Relaxed structures: RbCuHfN2

In RbCuHfN2, a fraction x of the Rb atoms was replaced by Cs. Every composition used one cell of 10 atoms with 2 of these sites, and the atoms and the lattice relaxed.

RbCuHfN2 (P-4m2), relaxed in PBE (Quantum ESPRESSO):
{"group": "P-4m2", "cell": {"a": 3.788, "c": 6.608}, "sites": [["Cu", "1d", 0, 0, 0.5], ["Hf", "1c", 0.5, 0.5, 0.5], ["N", "2g", 0, 0.5, 0.3512], ["Rb", "1a", 0, 0, 0]]}

RbCuHfN2 (P-4m2), relaxed in PBE+U (VASP):
{"group": "P-4m2", "cell": {"a": 3.772, "c": 6.598}, "sites": [["Cu", "1d", 0, 0, 0.5], ["Hf", "1c", 0.5, 0.5, 0.5], ["N", "2g", 0, 0.5, 0.3526], ["Rb", "1a", 0, 0, 0]]}

CsRbCu2Hf2N4 (I-42m), relaxed in PBE+U (VASP):
{"group": "I-42m", "cell": {"a": 5.347, "c": 13.544}, "sites": [["Cs", "2a", 0, 0, 0], ["Cu", "4e", 0, 0, 0.2518], ["Hf", "4d", 0, 0.5, 0.25], ["N", "8i", 0.2479, 0.2479, 0.6786], ["Rb", "2b", 0, 0, 0.5]]}

CsCuHfN2 (P-4m2), relaxed in PBE (Quantum ESPRESSO):
{"group": "P-4m2", "cell": {"a": 3.802, "c": 6.91}, "sites": [["Cs", "1a", 0, 0, 0], ["Cu", "1d", 0, 0, 0.5], ["Hf", "1c", 0.5, 0.5, 0.5], ["N", "2g", 0, 0.5, 0.3591]]}

CsCuHfN2 (P-4m2), relaxed in PBE+U (VASP):
{"group": "P-4m2", "cell": {"a": 3.789, "c": 6.917}, "sites": [["Cs", "1a", 0, 0, 0], ["Cu", "1d", 0, 0, 0.5], ["Hf", "1c", 0.5, 0.5, 0.5], ["N", "2g", 0, 0.5, 0.3609]]}
